Relaxed structures from a DFT study of Cl at the Σ3 (111)[1-10] symmetric tilt grain boundary in bcc Mo

They can include metastable forms and reference structures, such as a clean host or a free molecule. Learned potentials proposed many of the starting structures, and made any amorphous part.

A periodic cell (1 Cl and 119 Mo atoms), relaxed in r2SCAN with the first 20 atoms held:
120
Lattice="8.9117 0 0 4.4559 7.7178 0 0 0 27.8113" pbc="T T T"
Mo 3.343 1.931 0.007
Mo 7.799 1.931 0.007
Mo 5.571 5.79 0.007
Mo 10.027 5.79 0.007
Mo 1.059 0.777 1.217
Mo 5.514 0.777 1.217
Mo 3.287 4.636 1.217
Mo 7.742 4.636 1.217
Mo 5.517 3.34 1.918
Mo 9.973 3.34 1.918
Mo 7.745 7.199 1.918
Mo 12.201 7.199 1.918
Mo 5.622 3.091 25.906
Mo 10.078 3.091 25.906
Mo 7.85 6.95 25.906
Mo 12.306 6.95 25.906
Mo 1.17 0.511 26.603
Mo 5.626 0.511 26.603
Mo 3.398 4.37 26.603
Mo 7.854 4.37 26.603
Mo 3.28 2.062 2.862
Mo 7.738 2.061 2.861
Mo 5.508 5.923 2.863
Mo 9.964 5.921 2.863
Mo 1.052 0.766 3.796
Mo 5.509 0.768 3.794
Mo 3.281 4.628 3.795
Mo 7.735 4.627 3.793
Mo 5.504 3.345 4.682
Mo 9.958 3.346 4.689
Mo 7.731 7.204 4.689
Mo 12.187 7.205 4.689
Mo 3.275 2.059 5.592
Mo 7.723 2.06 5.596
Mo 5.498 5.909 5.599
Mo 9.954 5.914 5.594
Mo 1.04 0.768 6.515
Mo 5.498 0.771 6.516
Mo 3.272 4.627 6.513
Mo 7.724 4.627 6.52
Mo 5.49 3.339 7.444
Mo 9.949 3.339 7.423
Mo 7.723 7.202 7.419
Mo 12.173 7.202 7.423
Mo 3.263 2.055 8.338
Mo 7.715 2.055 8.348
Mo 5.488 5.908 8.345
Mo 9.949 5.913 8.344
Mo 1.022 0.757 9.253
Mo 5.488 0.773 9.264
Mo 3.259 4.629 9.255
Mo 7.707 4.621 9.258
Mo 9.935 3.337 10.132
Mo 7.723 7.174 10.123
Mo 12.168 7.193 10.131
Mo 5.506 3.343 10.172
Mo 3.177 2.004 11.019
Mo 7.74 2.06 11.082
Mo 5.511 5.918 11.092
Mo 9.912 5.912 11.051
Mo 1.043 0.744 12.003
Mo 3.26 4.655 12.01
Mo 5.526 0.789 12.053
Mo 7.672 4.591 12.078
Cl 4.894 3.067 12.687
Mo 9.927 3.349 12.697
Mo 7.736 7.168 12.678
Mo 12.155 7.187 12.688
Mo 10.054 5.801 13.905
Mo 3.266 1.865 13.979
Mo 7.925 1.874 13.96
Mo 5.591 5.818 13.951
Mo 5.739 3.112 14.869
Mo 10.142 3.101 15.125
Mo 12.384 6.935 15.117
Mo 7.873 6.953 15.106
Mo 5.674 0.542 15.75
Mo 3.46 4.381 15.835
Mo 7.895 4.383 15.777
Mo 1.206 0.524 15.866
Mo 3.48 1.819 16.733
Mo 7.878 1.819 16.742
Mo 5.677 5.625 16.745
Mo 10.125 5.674 16.751
Mo 5.682 3.092 17.643
Mo 10.113 3.099 17.698
Mo 7.898 6.956 17.681
Mo 12.337 6.959 17.69
Mo 1.212 0.517 18.571
Mo 5.665 0.524 18.569
Mo 3.44 4.372 18.569
Mo 7.893 4.375 18.577
Mo 3.437 1.808 19.474
Mo 7.884 1.807 19.477
Mo 5.66 5.66 19.471
Mo 10.116 5.666 19.479
Mo 5.653 3.09 20.39
Mo 10.112 3.087 20.4
Mo 7.881 6.949 20.398
Mo 12.341 6.947 20.396
Mo 1.195 0.513 21.309
Mo 5.65 0.517 21.306
Mo 3.425 4.373 21.308
Mo 7.877 4.374 21.305
Mo 3.42 1.797 22.228
Mo 7.873 1.798 22.228
Mo 5.647 5.654 22.229
Mo 10.103 5.656 22.227
Mo 5.643 3.083 23.136
Mo 10.098 3.085 23.134
Mo 7.872 6.942 23.133
Mo 12.326 6.944 23.135
Mo 1.18 0.518 24.025
Mo 5.635 0.518 24.029
Mo 3.408 4.377 24.028
Mo 7.864 4.377 24.03
Mo 3.405 1.794 24.96
Mo 7.862 1.794 24.962
Mo 5.634 5.654 24.96
Mo 10.089 5.653 24.96

A periodic cell (1 Cl and 119 Mo atoms), relaxed in r2SCAN with the first 20 atoms held:
120
Lattice="8.9117 0 0 4.4559 7.7178 0 0 0 27.8113" pbc="T T T"
Mo 3.343 1.931 0.007
Mo 7.799 1.931 0.007
Mo 5.571 5.79 0.007
Mo 10.027 5.79 0.007
Mo 1.059 0.777 1.217
Mo 5.514 0.777 1.217
Mo 3.287 4.636 1.217
Mo 7.742 4.636 1.217
Mo 5.517 3.34 1.918
Mo 9.973 3.34 1.918
Mo 7.745 7.199 1.918
Mo 12.201 7.199 1.918
Mo 5.622 3.091 25.906
Mo 10.078 3.091 25.906
Mo 7.85 6.95 25.906
Mo 12.306 6.95 25.906
Mo 1.17 0.511 26.603
Mo 5.626 0.511 26.603
Mo 3.398 4.37 26.603
Mo 7.854 4.37 26.603
Mo 3.287 2.058 2.854
Mo 7.742 2.058 2.853
Mo 5.515 5.917 2.853
Mo 9.971 5.917 2.852
Mo 1.065 0.76 3.792
Mo 5.52 0.76 3.791
Mo 3.292 4.619 3.791
Mo 7.748 4.619 3.791
Mo 5.518 3.336 4.672
Mo 9.973 3.337 4.671
Mo 7.747 7.195 4.671
Mo 12.201 7.195 4.671
Mo 3.29 2.044 5.58
Mo 7.747 2.044 5.58
Mo 5.519 5.903 5.58
Mo 9.975 5.902 5.58
Mo 1.065 0.753 6.495
Mo 5.52 0.752 6.497
Mo 3.292 4.613 6.497
Mo 7.749 4.613 6.497
Mo 5.522 3.323 7.405
Mo 9.978 3.321 7.412
Mo 7.748 7.184 7.412
Mo 12.208 7.184 7.412
Mo 3.292 2.033 8.322
Mo 7.754 2.033 8.322
Mo 5.522 5.897 8.322
Mo 9.979 5.893 8.325
Mo 1.067 0.744 9.25
Mo 5.523 0.742 9.229
Mo 3.295 4.603 9.23
Mo 7.752 4.603 9.23
Mo 5.526 3.309 10.088
Mo 9.983 3.313 10.124
Mo 7.758 7.164 10.119
Mo 12.207 7.164 10.122
Mo 3.286 2.016 11.061
Mo 7.766 2.016 11.062
Mo 5.527 5.895 11.06
Mo 9.984 5.877 11.061
Mo 1.075 0.726 11.938
Mo 5.531 0.728 11.936
Mo 3.304 4.585 11.945
Mo 7.756 4.584 11.942
Mo 5.526 3.303 12.671
Mo 7.802 7.134 12.744
Mo 9.983 3.335 12.771
Mo 12.174 7.137 12.757
Mo 3.406 1.961 13.879
Mo 7.726 1.969 13.876
Mo 5.573 5.726 13.884
Mo 10.024 5.795 13.869
Mo 5.604 3.143 15.096
Cl 1.153 0.565 15.188
Mo 10.062 3.003 15.203
Mo 7.721 7.068 15.211
Mo 12.404 7.07 15.208
Mo 5.609 0.542 15.786
Mo 3.358 4.438 15.785
Mo 7.86 4.436 15.783
Mo 10.069 5.699 16.666
Mo 3.452 1.879 16.8
Mo 7.776 1.878 16.797
Mo 5.613 5.618 16.804
Mo 5.615 3.124 17.682
Mo 10.071 3.119 17.725
Mo 7.845 6.98 17.73
Mo 12.3 6.983 17.729
Mo 1.162 0.541 18.615
Mo 5.618 0.522 18.6
Mo 3.369 4.414 18.602
Mo 7.866 4.413 18.601
Mo 3.399 1.832 19.493
Mo 7.838 1.832 19.493
Mo 5.619 5.677 19.494
Mo 10.075 5.686 19.477
Mo 5.62 3.107 20.402
Mo 10.075 3.109 20.421
Mo 7.85 6.965 20.424
Mo 12.302 6.966 20.423
Mo 1.166 0.53 21.289
Mo 5.621 0.527 21.319
Mo 3.39 4.391 21.32
Mo 7.853 4.391 21.32
Mo 3.397 1.811 22.236
Mo 7.848 1.811 22.236
Mo 5.622 5.666 22.238
Mo 10.078 5.668 22.236
Mo 5.624 3.092 23.138
Mo 10.079 3.087 23.141
Mo 7.846 6.955 23.14
Mo 12.313 6.956 23.14
Mo 1.166 0.525 24.037
Mo 5.622 0.522 24.034
Mo 3.392 4.385 24.035
Mo 7.852 4.385 24.035
Mo 3.4 1.799 24.966
Mo 7.852 1.799 24.966
Mo 5.626 5.655 24.964
Mo 10.082 5.656 24.961

A slab (1 Cl and 120 Mo atoms), relaxed in r2SCAN with the first 20 atoms held:
121
Lattice="8.9117 0 0 4.4559 7.7178 0 0 0 39.11" pbc="T T F"
Mo 5.629 3.098 18.113
Mo 10.085 3.098 18.113
Mo 7.857 6.957 18.113
Mo 12.313 6.957 18.113
Mo 1.177 0.522 18.783
Mo 5.633 0.522 18.783
Mo 3.405 4.381 18.783
Mo 7.861 4.381 18.783
Mo 3.335 1.945 20.019
Mo 7.791 1.945 20.019
Mo 5.563 5.804 20.019
Mo 10.019 5.804 20.019
Mo 1.04 0.786 21.205
Mo 5.496 0.786 21.205
Mo 3.268 4.644 21.205
Mo 7.724 4.644 21.205
Mo 5.498 3.351 21.928
Mo 9.954 3.351 21.928
Mo 7.726 7.21 21.928
Mo 12.182 7.21 21.928
Mo 3.407 1.806 6.502
Mo 7.863 1.805 6.501
Mo 5.635 5.664 6.501
Mo 10.091 5.664 6.502
Mo 5.635 3.096 7.222
Mo 10.091 3.096 7.222
Mo 7.863 6.954 7.222
Mo 12.319 6.954 7.222
Mo 1.179 0.521 7.931
Mo 5.635 0.521 7.931
Mo 3.407 4.38 7.931
Mo 7.863 4.38 7.931
Mo 3.407 1.808 8.952
Mo 7.863 1.808 8.952
Mo 5.635 5.667 8.952
Mo 10.091 5.667 8.952
Mo 5.635 3.093 9.84
Mo 10.091 3.093 9.84
Mo 7.863 6.952 9.84
Mo 12.319 6.952 9.84
Mo 1.179 0.522 10.788
Mo 5.635 0.522 10.788
Mo 3.407 4.381 10.788
Mo 7.863 4.381 10.788
Mo 3.407 1.809 11.69
Mo 7.863 1.809 11.69
Mo 5.635 5.667 11.69
Mo 10.09 5.668 11.69
Mo 5.635 3.092 12.614
Mo 10.091 3.092 12.614
Mo 7.863 6.951 12.614
Mo 12.319 6.951 12.614
Mo 1.179 0.518 13.509
Mo 5.635 0.519 13.509
Mo 3.407 4.377 13.509
Mo 7.863 4.377 13.509
Mo 3.407 1.803 14.419
Mo 7.863 1.803 14.42
Mo 5.635 5.662 14.42
Mo 10.091 5.662 14.419
Mo 5.635 3.091 15.319
Mo 10.091 3.091 15.319
Mo 7.863 6.95 15.319
Mo 12.319 6.95 15.32
Mo 1.176 0.525 16.221
Mo 5.632 0.525 16.22
Mo 3.404 4.384 16.22
Mo 7.86 4.384 16.22
Mo 3.407 1.802 17.153
Mo 7.863 1.802 17.153
Mo 5.635 5.661 17.153
Mo 10.091 5.661 17.152
Mo 3.266 2.073 22.868
Mo 7.722 2.073 22.867
Mo 5.494 5.932 22.867
Mo 9.95 5.932 22.869
Mo 1.04 0.781 23.795
Mo 5.497 0.781 23.797
Mo 3.269 4.641 23.797
Mo 7.725 4.64 23.797
Mo 5.493 3.358 24.684
Mo 9.948 3.358 24.687
Mo 7.72 7.218 24.687
Mo 12.178 7.218 24.688
Mo 3.265 2.07 25.584
Mo 7.722 2.07 25.584
Mo 5.494 5.929 25.584
Mo 9.947 5.928 25.584
Mo 1.039 0.783 26.507
Mo 5.493 0.783 26.497
Mo 3.265 4.641 26.497
Mo 7.722 4.642 26.5
Mo 5.496 3.357 27.413
Mo 9.947 3.362 27.414
Mo 7.725 7.21 27.414
Mo 12.173 7.212 27.407
Mo 3.265 2.071 28.329
Mo 7.721 2.071 28.329
Mo 5.492 5.93 28.329
Mo 9.947 5.929 28.332
Mo 1.031 0.779 29.215
Mo 5.494 0.775 29.249
Mo 3.259 4.645 29.248
Mo 7.728 4.645 29.273
Mo 9.943 3.34 30.177
Mo 5.508 3.364 30.164
Mo 7.704 7.218 30.177
Mo 12.18 7.216 30.17
Mo 3.271 2.069 31.062
Mo 7.732 2.064 31.125
Mo 5.497 5.937 31.125
Mo 9.936 5.919 31.151
Mo 1.016 0.771 31.911
Mo 5.478 0.79 31.873
Mo 3.262 4.625 31.872
Mo 7.738 4.651 31.915
Mo 5.497 3.355 32.607
Mo 12.101 7.166 32.622
Mo 10.005 3.333 32.666
Mo 7.73 7.268 32.665
Cl 1.703 1.198 34.267

A slab (1 Cl and 119 Mo atoms), relaxed in r2SCAN with the first 20 atoms held:
120
Lattice="8.9117 0 0 4.4559 7.7178 0 0 0 39.11" pbc="T T F"
Mo 5.629 3.098 18.113
Mo 10.085 3.098 18.113
Mo 7.857 6.957 18.113
Mo 12.313 6.957 18.113
Mo 1.177 0.522 18.783
Mo 5.633 0.522 18.783
Mo 3.405 4.381 18.783
Mo 7.861 4.381 18.783
Mo 3.335 1.945 20.019
Mo 7.791 1.945 20.019
Mo 5.563 5.804 20.019
Mo 10.019 5.804 20.019
Mo 1.04 0.786 21.205
Mo 5.496 0.786 21.205
Mo 3.268 4.644 21.205
Mo 7.724 4.644 21.205
Mo 5.498 3.351 21.928
Mo 9.954 3.351 21.928
Mo 7.726 7.21 21.928
Mo 12.182 7.21 21.928
Cl 4.969 3.49 4.838
Mo 3.398 1.863 6.446
Mo 5.58 5.646 6.444
Mo 7.937 1.763 6.489
Mo 10.086 5.669 6.503
Mo 5.654 3.087 7.199
Mo 10.107 3.104 7.234
Mo 12.321 6.937 7.235
Mo 7.846 6.964 7.191
Mo 1.193 0.515 7.945
Mo 5.631 0.533 7.973
Mo 3.402 4.383 8.04
Mo 7.852 4.379 7.973
Mo 3.424 1.812 8.931
Mo 7.859 1.811 8.939
Mo 5.641 5.653 8.931
Mo 10.076 5.677 8.942
Mo 7.855 6.957 9.83
Mo 5.643 3.09 9.893
Mo 10.09 3.087 9.856
Mo 12.324 6.958 9.857
Mo 1.18 0.522 10.782
Mo 5.635 0.522 10.785
Mo 3.405 4.382 10.784
Mo 7.863 4.382 10.785
Mo 3.402 1.804 11.69
Mo 7.868 1.806 11.698
Mo 5.636 5.673 11.69
Mo 10.088 5.669 11.691
Mo 5.633 3.093 12.603
Mo 10.092 3.092 12.613
Mo 7.862 6.952 12.61
Mo 12.319 6.951 12.613
Mo 1.18 0.518 13.515
Mo 5.634 0.519 13.516
Mo 3.407 4.377 13.516
Mo 7.862 4.378 13.515
Mo 3.408 1.803 14.42
Mo 7.861 1.804 14.42
Mo 5.636 5.661 14.421
Mo 10.091 5.662 14.422
Mo 5.636 3.09 15.328
Mo 10.091 3.09 15.325
Mo 7.863 6.95 15.326
Mo 12.319 6.951 15.325
Mo 1.176 0.525 16.219
Mo 5.632 0.524 16.221
Mo 3.403 4.385 16.219
Mo 7.86 4.385 16.221
Mo 3.407 1.802 17.158
Mo 7.863 1.802 17.159
Mo 5.635 5.661 17.157
Mo 10.091 5.661 17.154
Mo 3.265 2.073 22.866
Mo 7.723 2.072 22.866
Mo 5.494 5.934 22.866
Mo 9.95 5.932 22.869
Mo 1.042 0.781 23.798
Mo 5.498 0.779 23.795
Mo 3.269 4.641 23.795
Mo 7.728 4.641 23.794
Mo 5.494 3.358 24.673
Mo 9.95 3.356 24.683
Mo 7.72 7.219 24.683
Mo 12.181 7.219 24.683
Mo 3.278 2.076 25.584
Mo 7.712 2.076 25.584
Mo 5.495 5.917 25.585
Mo 9.951 5.928 25.585
Mo 1.04 0.783 26.503
Mo 5.496 0.784 26.495
Mo 3.268 4.642 26.495
Mo 7.724 4.642 26.495
Mo 5.497 3.356 27.445
Mo 9.953 3.358 27.398
Mo 7.725 7.215 27.398
Mo 12.18 7.215 27.398
Mo 3.282 2.079 28.335
Mo 7.71 2.079 28.335
Mo 5.496 5.914 28.334
Mo 9.952 5.93 28.331
Mo 1.041 0.783 29.226
Mo 5.497 0.773 29.26
Mo 3.259 4.647 29.259
Mo 7.734 4.647 29.259
Mo 9.953 3.326 30.153
Mo 7.699 7.229 30.151
Mo 12.207 7.229 30.151
Mo 5.497 3.355 30.287
Mo 3.289 2.077 31.064
Mo 7.707 2.078 31.064
Mo 5.498 5.911 31.065
Mo 9.953 5.929 31.073
Mo 5.497 0.722 31.834
Mo 3.216 4.67 31.83
Mo 7.779 4.671 31.831
Mo 1.042 0.785 31.865
Mo 9.954 3.3 32.604
Mo 7.681 7.237 32.603
Mo 12.227 7.236 32.602
